Relaxed structures: amorphous Si52Sr35Y13 oxide

A learned potential made each cell by melting and quenching, and DFT then relaxed it at 0 K.

A cell of the glass, with its volume free (O62Si20Sr13Y6), relaxed in r2SCAN+rVV10:
101
Lattice="11.3167 0 0 0 11.3167 0 0 0 11.3167" pbc="T T T"
Sr 10.267 1.161 0.132
O 9.945 4.228 0.085
Si 2.009 7.001 0.092
O 7.48 5.108 0.152
O 4.911 9.605 0.329
O 4.004 3.069 0.591
O 1.68 1.022 0.704
O 8.008 2.47 0.683
Si 8.446 4.026 0.837
Y 10.327 8.748 0.82
Sr 6.43 7.175 1.028
Sr 1.332 4.013 1.209
O 4.881 5.256 1.628
O 8.156 8.7 1.559
O 2.161 6.677 1.658
O 2.608 9.972 1.656
O 11.265 10.642 1.683
Si 4.198 9.634 1.823
Si 1.486 11.166 1.779
Si 4.438 3.7 2.069
Sr 6.669 1.014 2.181
O 10.738 2.539 2.214
O 8.761 4.342 2.423
O 4.494 8.179 2.509
O 4.981 10.648 2.787
O 5.507 2.914 2.97
Si 10.225 3.864 3.024
O 3.076 3.99 2.972
O 11.299 5.047 3.012
Si 8.49 8.907 3.108
O 10.059 8.559 3.191
O 1.593 0.419 3.335
Y 3.522 6.244 3.346
O 8.183 10.505 3.453
Sr 10.378 0.786 3.832
O 7.427 8.149 4.068
O 7.827 1.378 4.393
Y 5.301 9.119 4.482
O 10.02 3.267 4.563
Sr 11.286 7.061 4.551
O 2.37 7.432 4.715
Si 7.778 11.2 4.94
Si 1.999 11.289 4.863
O 5.275 6.996 5.016
O 1.57 9.771 5.19
O 3.395 0.545 5.286
Sr 2.639 3.028 5.262
O 9.466 5.704 5.373
Sr 6.607 3.07 5.493
O 3.694 5.074 5.649
O 6.447 10.628 5.598
O 0.816 0.873 5.669
Si 10.211 4.337 5.822
O 9.116 10.858 5.802
Y 7.764 6.944 5.871
Si 2.422 8.509 5.922
O 0.452 4.475 6.177
Si 4.924 5.925 6.212
O 3.888 9.151 6.161
O 6.388 5.24 6.396
O 9.497 8.291 6.456
O 4.641 2.551 6.801
O 9.141 3.779 6.941
Si 9.536 9.791 6.979
Si 0.318 0.567 7.221
O 1.645 7.942 7.213
O 11.062 10.343 7.312
Sr 4.647 11.211 7.268
O 10.404 1.567 7.385
O 7.663 1.715 7.594
O 4.467 6.612 7.674
Si 9.078 2.394 7.778
O 6.93 7.579 7.84
Sr 1.695 5.521 8.049
O 1.509 0.687 8.26
O 8.657 10.085 8.304
Si 4.599 2.902 8.363
Si 5.529 7.478 8.618
O 3.2 3.583 8.909
O 10.724 5.131 9.032
O 4.924 8.98 9.005
O 5.765 3.788 9.08
O 4.61 1.448 9.17
Sr 1.08 9.324 9.157
O 9.344 2.807 9.368
Sr 8.382 6.157 9.408
Sr 6.946 1.713 9.924
Si 10.586 3.831 9.926
Si 8.876 9.916 9.924
O 3.079 10.601 9.913
O 5.679 6.708 10.039
Y 2.521 1.559 10.051
O 0.545 2.891 10.254
Si 3.992 9.361 10.308
O 10.46 10.232 10.341
O 8.78 8.343 10.365
Y 4.508 4.848 10.563
O 2.366 5.62 10.603
O 3.047 8.083 10.669
O 8.049 11.053 10.718
O 0.558 7.65 11.063

A cell of the glass, with its volume free (O60Si20Sr14Y4), relaxed in r2SCAN+rVV10:
98
Lattice="11.3245 0 0 0 11.3245 0 0 0 11.3245" pbc="T T T"
O 6.601 4.371 0.034
O 3.001 3.373 0.131
Sr 3.509 10.913 0.336
O 10.688 7.359 0.818
O 0.469 2.938 0.931
O 7.731 1.476 1.182
Si 0.511 1.316 1.307
Sr 1.921 7.423 1.265
O 5.45 7.216 1.352
O 5.061 0.772 1.724
Y 7.029 5.766 1.735
O 9.249 5.334 1.848
O 1.837 0.773 1.982
Y 9.265 3.035 2.021
Si 6.589 0.837 2.082
O 10.45 1.154 2.13
Si 10.4 6.438 2.153
O 3.364 9.446 2.409
O 6.952 3.796 2.54
O 0.483 5.89 2.631
O 7.174 10.764 2.808
O 9.707 7.543 3.173
Sr 5.61 8.764 3.386
O 1.087 8.552 3.543
Sr 3.474 1.223 3.73
O 6.563 1.547 3.737
O 7.2 6.773 3.747
Si 2.494 9.304 3.769
Si 6.969 3.209 4.031
Sr 10.89 10.785 4.061
Si 8.599 7.35 4.342
Si 7.193 0.012 4.401
O 8.552 3.141 4.352
O 3.45 8.201 4.631
O 2.272 10.649 4.633
O 2.292 3.319 4.831
Sr 1.385 6.337 4.78
O 8.647 0.281 4.958
O 0.005 1.691 5.031
O 5.897 3.899 4.981
O 11.178 4.295 5.129
O 6.022 10.591 5.141
O 8.384 8.617 5.266
Si 0.846 2.977 5.45
O 9.206 6.146 5.352
O 3.613 5.95 5.875
Si 3.808 7.552 6.14
Y 9.275 2.038 6.208
Y 4.042 3.854 6.227
Si 10.221 5.137 6.169
O 4.026 1.637 6.338
Sr 6.8 5.892 6.393
O 5.342 7.845 6.448
O 10.869 10.376 6.545
O 7.2 1.873 6.911
O 11.235 6.093 7.002
Sr 2.013 10.429 7.019
O 0.913 2.93 7.109
O 9.337 4.169 7.082
O 2.615 8.065 7.112
Sr 9.825 8.172 7.217
Sr 6.523 9.736 7.377
Si 4.134 0.981 7.814
O 5.82 4.112 7.793
O 4.308 10.732 7.879
Si 10.281 10.955 7.941
O 10.074 1.214 8.127
Si 6.46 2.646 8.084
O 2.996 3.953 8.247
O 7.723 7.451 8.168
Si 1.896 2.783 8.408
O 8.919 10.226 8.421
O 2.608 1.297 8.489
O 5.232 1.759 8.75
O 0.233 10.459 8.95
Sr 1.801 7.178 9.196
Sr 10.578 4.767 9.252
O 7.481 2.75 9.378
O 10.647 7.427 9.511
O 8.188 5.335 9.608
Si 7.566 6.875 9.637
O 0.964 2.993 9.72
Sr 4.495 4.585 10.129
O 6.027 6.832 10.124
Sr 8.92 0.834 10.413
Si 7.819 3.94 10.444
Si 0.319 10.273 10.574
O 3.592 6.949 10.797
Si 9.97 8.01 10.84
O 1.106 5.272 10.878
O 8.369 7.634 10.874
O 1.55 9.323 10.925
O 5.076 9.264 10.946
O 10.179 9.636 11.028
O 9.194 3.39 11.086
O 0.287 0.46 11.195
Si 1.487 3.724 11.18
Si 5 7.7 11.159

A cell of the glass, with its volume free (O62Si20Sr13Y6), relaxed in r2SCAN+rVV10:
101
Lattice="11.2934 0 0 0 11.2934 0 0 0 11.2934" pbc="T T T"
O 0.545 4.422 0.041
O 9.229 3.982 0.102
Si 6.451 6.336 0.233
Sr 7.275 2.401 0.322
O 4.877 5.923 0.28
O 9.463 6.659 0.293
Sr 5.235 9.988 0.305
O 0.472 8.443 0.613
Y 9.264 9.026 0.602
Sr 1.466 2.227 0.705
Si 8.909 5.32 1.014
Si 3.662 6.722 1.022
O 7.269 5.213 1.122
O 6.503 7.724 1.067
O 3.062 0.439 1.35
O 3.707 8.262 1.435
O 10.418 10.708 1.365
O 5.675 0.96 1.516
Sr 0.585 6.187 1.53
O 3.862 2.945 1.972
Si 4.2 1.322 2.065
O 6.966 9.869 2.077
Sr 1.728 9.888 2.174
O 3.286 5.74 2.296
O 8.524 1.036 2.377
O 11.113 1.791 2.396
Si 10.058 0.552 2.47
O 9.56 5.103 2.483
Si 6.972 8.321 2.548
O 1.559 3.858 2.624
O 8.546 7.9 2.637
Si 3.119 4.151 2.861
Y 6.763 0.221 3.487
O 4.288 0.836 3.632
Y 10.898 3.654 3.556
O 6.071 7.974 3.821
O 10.509 11.143 3.923
O 0.134 5.898 4.022
O 3.662 4.224 4.34
Y 9.381 6.776 4.347
O 6.74 2.217 4.406
O 2.724 9.91 4.454
O 10.462 8.617 4.715
O 9.548 2.479 4.833
Sr 4.125 6.558 4.935
O 8.228 10.201 4.899
Si 3.795 11.06 4.885
Si 9.859 10.101 5.043
Si 8.009 2.721 5.196
O 5.333 10.562 5.214
O 8.021 4.391 5.299
Si 0.591 5.69 5.604
O 7.61 6.844 5.715
Sr 0.636 1.166 5.82
Sr 4.67 2.68 5.835
O 0.622 4.041 5.751
O 3.107 0.804 5.894
O 1.857 6.619 5.917
Y 6.687 8.895 5.893
O 5.586 5.098 6.347
Si 7.159 5.413 6.337
O 10.485 6.086 6.41
Sr 1.217 8.905 6.378
O 10.562 10.522 6.44
O 7.833 2.227 6.778
O 4.805 8.111 6.893
Y 9.737 3.927 7.143
O 10.753 2.213 7.487
O 7.813 5.084 7.767
O 7.711 8.55 7.914
O 5.713 1.386 8.046
O 7.682 11.061 7.987
Si 7.336 1.376 8.106
O 3.728 2.928 8.141
O 3.117 9.8 8.07
O 1.359 0.483 8.218
Si 4.387 8.777 8.276
Sr 1.431 3.372 8.367
O 2.654 5.466 8.774
Sr 10.24 0.406 8.899
Sr 5.164 5.033 8.87
Sr 9.122 6.812 8.942
Si 7.258 9.729 8.888
O 5.577 9.657 8.996
Si 2.454 10.989 9.019
Si 4.561 1.945 9.097
O 10.447 4.612 9.098
O 1.21 7.758 9.312
O 8.086 1.907 9.392
O 3.889 7.695 9.401
O 3.661 0.634 9.64
Si 2.504 6.781 9.608
O 10.431 9.253 9.865
O 6.915 6.422 10.031
O 11.038 2.243 10.311
O 5.252 2.761 10.279
O 1.737 10.163 10.292
Si 0.63 8.912 10.367
O 7.724 9.809 10.425
Si 10.619 3.791 10.493
O 2.452 6.522 11.228

A cell of the glass, with its volume free (O60Si20Sr14Y4), relaxed in r2SCAN+rVV10:
98
Lattice="11.3766 0 0 0 11.3766 0 0 0 11.3766" pbc="T T T"
O 8.213 0.97 0.048
O 6.416 5.233 0.078
O 3.488 8.924 0.16
O 5.386 10.816 0.308
O 10.267 4.907 0.402
Sr 7.869 9.363 0.37
O 3.83 2.13 0.5
Y 6.03 1.527 0.963
O 8.489 7.153 1.207
O 8.152 3.662 1.344
Sr 1.542 1.784 1.42
O 10.619 2.567 1.512
Si 6.78 4.576 1.514
Si 9.782 3.915 1.628
O 10.167 9.504 1.714
Sr 9.442 0.663 2.095
O 5.671 3.56 2.061
Sr 10.719 6.844 2.127
O 1.278 8.715 2.236
O 3.618 7.119 2.327
O 6.942 0.257 2.54
Sr 4.715 9.608 2.527
Si 7.736 7.182 2.61
O 0.45 11.283 2.578
O 6.862 5.733 2.73
O 6.791 8.496 2.672
Si 0.038 9.742 2.747
O 9.912 4.715 2.998
Si 2.394 7.789 3.2
O 4.651 1.101 3.492
O 2.064 1.784 3.743
O 1.439 6.628 3.762
Si 6.178 0.608 3.941
Sr 4.562 5.326 3.936
O 8.742 7.222 3.908
O 3.072 8.89 4.196
O 11.026 9.39 4.286
O 9.3 0.506 4.528
Si 3.471 1.782 4.469
O 6.998 1.869 4.591
Sr 8.33 9.544 4.563
O 5.988 10.612 4.749
Sr 8.398 4.918 4.913
Sr 0.439 0.398 5.003
O 3.91 3.266 4.985
Si 8.397 1.509 5.429
Sr 0.133 7.301 5.601
O 3.348 0.964 5.918
O 9.135 2.837 5.872
O 6.228 5.795 5.932
Sr 4.151 9.897 6.331
O 10.126 5.426 6.645
O 7.726 0.674 6.653
O 3.791 5.48 6.877
O 1.998 7.623 6.88
Y 3.62 2.864 7.124
O 10.865 0.75 7.223
Si 5.427 5.243 7.2
O 8.949 9.761 7.183
O 5.617 3.651 7.543
Si 3.188 6.907 7.608
O 6.411 9.911 7.618
Sr 10.59 3.16 7.736
O 4.446 7.908 7.738
Si 7.717 10.828 7.658
O 10.317 7.658 7.876
Si 9.739 6.123 8.033
O 1.814 3.791 8.103
O 8.192 6.034 8.436
O 1.555 0.108 8.548
Y 6.582 7.862 8.526
Si 9.666 9.015 8.477
Si 11.286 0.135 8.619
O 5.673 5.853 8.706
O 10.919 9.933 8.984
O 8.158 0.038 9.096
O 2.66 6.261 9.085
O 10.614 5.36 9.196
O 3.497 1.677 9.259
O 8.653 2.735 9.346
Si 2.267 4.686 9.357
O 3.882 10.48 9.428
Y 7.037 4.257 9.535
O 8.539 8.663 9.533
Si 2.73 0.252 9.671
O 10.52 0.977 9.828
Si 8.843 1.254 9.967
O 3.681 4.129 10.011
O 5.815 2.563 10.306
Si 4.21 2.637 10.429
O 5.743 8.585 10.378
O 1.228 4.607 10.608
Si 11.253 5.556 10.689
Si 4.625 9.74 10.734
O 1.998 0.14 11.066
O 0.233 7.03 11.128
Sr 1.099 9.219 11.164
Sr 4.299 6.592 11.285

A cell of the glass, with its volume free (O62Si20Sr13Y6), relaxed in r2SCAN+rVV10:
101
Lattice="11.2615 0 0 0 11.2615 0 0 0 11.2615" pbc="T T T"
O 9.766 9.387 0.124
O 7.313 9.88 0.145
O 1.091 2.592 0.207
Sr 3.475 7.379 0.326
O 10.067 1.43 0.407
O 1.167 8.464 0.388
Si 5.797 9.338 0.453
O 5.945 7.752 0.808
O 10.579 6.629 0.882
Sr 7.508 1.366 1.002
O 10.512 4.048 1.199
O 3.464 3.163 1.302
Si 8.627 9.516 1.256
Si 4.758 4.151 1.421
O 8.151 5.512 1.36
Si 0.54 7.537 1.555
Y 1.59 4.291 1.745
Si 9.716 5.448 1.742
Sr 3.433 0.617 1.777
O 5.332 10.23 1.788
O 5.976 3.323 2.13
O 8.311 8.182 2.068
O 4.565 5.572 2.152
O 8.696 10.81 2.201
O 1.628 6.528 2.258
O 1.113 10.912 2.284
Y 6.685 6.831 2.713
O 8.382 2.865 2.83
O 4.001 8.22 2.789
O 0.056 8.49 2.816
Sr 10.344 1.216 2.984
Si 5.011 9.391 3.206
O 10.078 5.657 3.276
Si 6.978 3.304 3.407
Si 0.699 9.872 3.458
O 0.687 2.929 3.616
O 6.348 8.828 3.837
O 2.706 4.425 3.869
Y 3.327 6.527 4.051
O 4.233 10.566 4.059
O 7.216 4.731 4.273
O 6.15 2.334 4.425
O 1.956 9.352 4.415
O 10.862 10.441 4.467
Sr 8.438 9.843 4.62
Si 1.535 3.741 4.746
O 5.371 6.335 4.72
O 8.762 1.181 4.775
Sr 9.635 3.936 4.853
Sr 11.223 7.102 5.074
Si 3.073 10.287 5.206
O 2.334 0.486 5.398
O 0.55 4.791 5.457
Si 6.325 5.411 5.586
O 9.124 7.852 5.876
Si 5.86 2.483 6.017
O 2.07 2.891 6.067
O 2.642 6.94 6.084
O 4.474 1.762 6.338
O 5.745 4.087 6.345
Si 8.691 1.249 6.353
Si 2.881 1.562 6.535
O 7.207 6.246 6.612
O 3.518 9.794 6.625
O 7.177 1.92 6.802
O 9.764 2.334 6.925
Sr 0.185 10.654 6.942
O 8.886 11.034 6.966
Si 8.696 6.861 7.082
O 9.595 5.489 7.151
O 0.672 8.241 7.212
Si 2.08 7.465 7.504
Sr 0.228 3.941 7.724
O 2.488 1.024 8.004
O 1.55 6.075 8.404
O 8.705 7.644 8.538
Sr 8.283 3.501 8.55
O 5.347 0.276 8.706
O 2.834 8.184 8.753
Y 3.577 10.258 8.857
O 2.219 3.664 8.976
O 5.209 2.951 9.097
O 4.099 5.462 9.13
O 6.77 5.172 9.244
O 11.022 10.339 9.241
Sr 8.529 10.419 9.209
Si 2.499 5.176 9.416
Sr 11.108 7.87 9.526
Si 5.366 4.535 9.587
Si 5.821 1.447 9.672
O 7.431 1.536 9.843
O 10.28 3.501 9.869
Y 2.925 2.081 10.203
Sr 7.739 6.83 10.626
O 4.719 9.408 10.569
O 2.428 0.05 10.691
O 2.155 5.42 10.974
O 5.065 1.366 11.126
O 5.281 4.501 11.203
Y 0.354 10.777 11.226
Si 10.738 2.862 11.256

A cell of the glass, with its volume free (O60Si20Sr14Y4), relaxed in r2SCAN+rVV10:
98
Lattice="11.3511 0 0 0 11.3511 0 0 0 11.3511" pbc="T T T"
O 7.744 7.287 0.141
Sr 9.191 9.362 0.096
O 5.946 2.431 0.2
Sr 0.206 4.741 0.332
O 3.677 7.03 0.327
Si 8.395 5.882 0.418
Y 5.772 8.25 0.513
Si 2.743 8.325 0.555
O 7.268 4.685 0.726
Si 0.206 1.358 1.036
O 3.729 9.535 0.955
O 1.777 1.552 1.093
O 10.606 2.652 1.185
Sr 3.837 0.576 1.388
O 6.393 10.178 1.542
Sr 8.173 2.404 1.615
Sr 4.235 5.098 1.732
O 9.382 5.901 1.737
O 1.659 8.029 1.748
O 1.876 5.332 1.981
O 11.034 0.226 2.194
O 5.618 7.091 2.354
O 9.728 8.612 2.447
Si 1.572 6.68 2.741
O 6.237 1.12 2.811
O 8.492 11.246 2.783
Si 9.84 7.074 2.85
Si 6.87 10.94 2.866
O 5.809 3.693 3.019
O 0.036 6.738 3.271
Si 9.947 0.338 3.412
O 3.944 1.878 3.618
O 2.836 10.865 3.65
Sr 4.495 8.697 3.687
Sr 0.784 9.434 3.673
O 9.689 1.904 3.824
Si 5.542 2.318 3.772
Sr 6.885 5.675 3.885
O 2.513 7.197 3.955
O 8.996 6.771 4.188
O 6.432 10.209 4.234
Si 2.904 0.906 4.441
O 1.488 1.728 4.592
O 10.411 10.788 4.635
O 8.649 3.96 5.1
O 2.437 4.294 5.086
Si 9.73 2.805 5.194
Sr 8.536 9.089 5.162
O 6.05 2.228 5.263
O 11.191 3.551 5.426
Si 1.439 3.143 5.495
O 5.013 7.096 5.486
O 3.399 0.676 5.986
Y 2.804 6.27 5.956
Y 9.627 5.779 6.185
O 0.991 9.163 6.247
O 7.313 6.091 6.261
Sr 5.881 0.131 6.394
O 0.56 6.442 6.429
O 9.641 1.76 6.452
O 9.92 7.955 6.699
O 8.273 10.842 6.679
Sr 0.26 0.095 6.832
Si 5.952 6.788 6.804
O 1.841 2.579 6.989
Si 0.172 7.941 6.967
Sr 6.486 3.672 7.176
Si 8.701 0.807 7.437
Si 3.046 1.51 7.473
O 6.437 8.198 7.529
O 5.168 5.699 7.733
O 2.955 7.264 7.775
O 9.105 4.575 7.939
O 7.418 1.565 7.987
O 4.449 2.054 7.986
O 2.2 0.42 8.284
Sr 2.819 9.491 8.426
O 5.154 10.339 8.376
O 0.389 8.205 8.581
O 9.8 0.457 8.652
Si 5.989 9.033 8.88
Si 8.896 4.084 9.415
Y 3.732 6.233 9.466
O 7.282 3.78 9.662
O 4.957 8.077 9.711
O 9.834 2.808 9.799
Sr 6.31 0.651 9.899
O 1.445 6.067 9.993
Si 0.678 7.502 10.036
O 7.06 9.542 9.981
Si 9.795 1.201 10.143
O 9.285 5.186 10.576
O 1.869 8.616 10.557
O 4.963 4.771 10.705
O 11.125 0.662 10.913
O 8.506 0.808 11.009
Si 6.257 3.888 10.959
O 10.785 7.546 11.017
